Relaxed structures: Y6CSe5

Films of Y6CSe5 with (010) faces were cut to different thicknesses. Each has the bulk's composition, and bare surfaces. Indices refer to the conventional cell of the ordered crystal (C2/m). The in-plane lattice was held at the bulk's, and all atoms relaxed.

The (010) surface of Y6CSe5 (C2/m), 5.9 Å film, relaxed in r2SCAN:
12
Lattice="6.9444 -0.0002 0 -2.3138 6.5646 0 0 0 17.1764" pbc="T T F"
Se 0 0 6.483
Se 2.315 3.282 6.481
Y 4.76 1.826 6.915
Y -0.129 4.739 6.915
Se 3.472 0 8.588
Y 1.015 1.744 8.588
C -1.157 3.282 8.588
Y 3.616 4.821 8.588
Y 4.76 1.826 10.261
Y -0.129 4.739 10.261
Se 0 0 10.693
Se 2.315 3.282 10.695

The (010) surface of Y6CSe5 (C2/m), 5.9 Å film, relaxed in PBEsol:
12
Lattice="6.8555 -0.0003 0 -2.2843 6.4864 0 0 0 17.1764" pbc="T T F"
Se 0 0 6.493
Se 2.286 3.243 6.491
Y 4.698 1.802 6.93
Y -0.126 4.684 6.93
Se 3.428 0 8.588
Y 1.014 1.715 8.588
C -1.142 3.243 8.588
Y 3.558 4.771 8.588
Y 4.698 1.802 10.246
Y -0.126 4.684 10.246
Se 0 0 10.683
Se 2.286 3.243 10.686

The (010) surface of Y6CSe5 (C2/m), 11.9 Å film, relaxed in r2SCAN:
24
Lattice="6.9444 -0.0002 0 -2.3138 6.5646 0 0 0 23.1111" pbc="T T F"
Se 0 0 6.434
Se 2.315 3.282 6.427
Y 4.773 1.836 6.918
Y -0.142 4.728 6.918
Se 3.472 0 8.538
Y 0.984 1.78 8.499
C -1.157 3.282 8.545
Y 3.647 4.784 8.499
Y 4.744 1.819 10.364
Y -0.113 4.745 10.364
Se 0 0 10.539
Se 2.315 3.282 10.636
Se 3.472 0 12.475
Se -1.157 3.282 12.572
Y 1.044 1.463 12.747
Y 3.587 5.101 12.747
C 0 0 14.566
Y 4.804 1.502 14.612
Se 2.315 3.282 14.573
Y -0.173 5.063 14.612
Y 1.015 1.446 16.193
Y 3.616 5.118 16.193
Se 3.472 0 16.684
Se -1.157 3.282 16.677

The (010) surface of Y6CSe5 (C2/m), 11.9 Å film, relaxed in PBEsol:
24
Lattice="6.8555 -0.0003 0 -2.2843 6.4864 0 0 0 23.1111" pbc="T T F"
Se 0 0 6.49
Se 2.286 3.243 6.474
Y 4.712 1.814 6.974
Y -0.14 4.672 6.974
Y 0.983 1.758 8.547
Y 3.588 4.728 8.547
Se 3.428 0 8.579
C -1.142 3.243 8.585
Y 4.68 1.791 10.395
Y -0.109 4.695 10.395
Se 0 0 10.546
Se 2.286 3.243 10.662
Se 3.428 0 12.449
Se -1.142 3.243 12.565
Y 1.034 1.452 12.716
Y 3.538 5.034 12.716
C 0 0 14.526
Se 2.286 3.243 14.532
Y 4.73 1.485 14.564
Y -0.159 5.001 14.564
Y 1.002 1.429 16.137
Y 3.57 5.058 16.137
Se 3.428 0 16.637
Se -1.142 3.243 16.621

The (010) surface of Y6CSe5 (C2/m), 17.8 Å film, relaxed in r2SCAN:
36
Lattice="6.9444 -0.0002 0 -2.3138 6.5646 0 0 0 29.0458" pbc="T T F"
Se 0 0 6.397
Se 2.315 3.282 6.389
Y 4.775 1.838 6.874
Y -0.144 4.727 6.874
Se 3.472 0 8.491
Y 0.982 1.783 8.455
C -1.157 3.282 8.512
Y 3.649 4.782 8.455
Y 4.744 1.817 10.32
Y -0.114 4.747 10.32
Se 0 0 10.502
Se 2.315 3.282 10.605
Se 3.472 0 12.434
Se -1.157 3.282 12.534
Y 1.035 1.458 12.734
Y 3.596 5.107 12.734
C 0 0 14.523
Y 4.852 1.446 14.523
Se 2.315 3.282 14.523
Y -0.221 5.118 14.523
Y 1.035 1.458 16.312
Y 3.596 5.107 16.312
Se -1.157 3.282 16.512
Se 3.472 0 16.612
Se 2.315 3.282 18.441
Se 0 0 18.544
Y 4.744 1.817 18.726
Y -0.114 4.747 18.726
C -1.157 3.282 20.534
Se 3.472 0 20.555
Y 0.982 1.783 20.59
Y 3.649 4.782 20.59
Y 4.775 1.838 22.172
Y -0.144 4.727 22.172
Se 0 0 22.649
Se 2.315 3.282 22.657

The (010) surface of Y6CSe5 (C2/m), 17.8 Å film, relaxed in PBEsol:
36
Lattice="6.8555 -0.0003 0 -2.2843 6.4864 0 0 0 29.0458" pbc="T T F"
Se 0 0 6.49
Se 2.286 3.243 6.473
Y 4.712 1.815 6.968
Y -0.141 4.671 6.968
Y 0.983 1.759 8.542
Y 3.589 4.727 8.542
Se 3.428 0 8.57
C -1.142 3.243 8.587
Y 4.679 1.789 10.384
Y -0.108 4.697 10.384
Se 0 0 10.55
Se 2.286 3.243 10.671
Se 3.428 0 12.444
Se -1.142 3.243 12.566
Y 1.025 1.445 12.75
Y 3.546 5.041 12.75
C 0 0 14.523
Y 4.772 1.428 14.523
Se 2.286 3.243 14.523
Y -0.2 5.058 14.523
Y 1.025 1.445 16.296
Y 3.546 5.041 16.296
Se -1.142 3.243 16.48
Se 3.428 0 16.602
Se 2.286 3.243 18.375
Se 0 0 18.496
Y 4.679 1.789 18.661
Y -0.108 4.697 18.661
Se 3.428 0 20.476
Y 0.983 1.759 20.503
C -1.142 3.243 20.459
Y 3.589 4.727 20.503
Y 4.712 1.815 22.078
Y -0.141 4.671 22.078
Se 0 0 22.556
Se 2.286 3.243 22.573
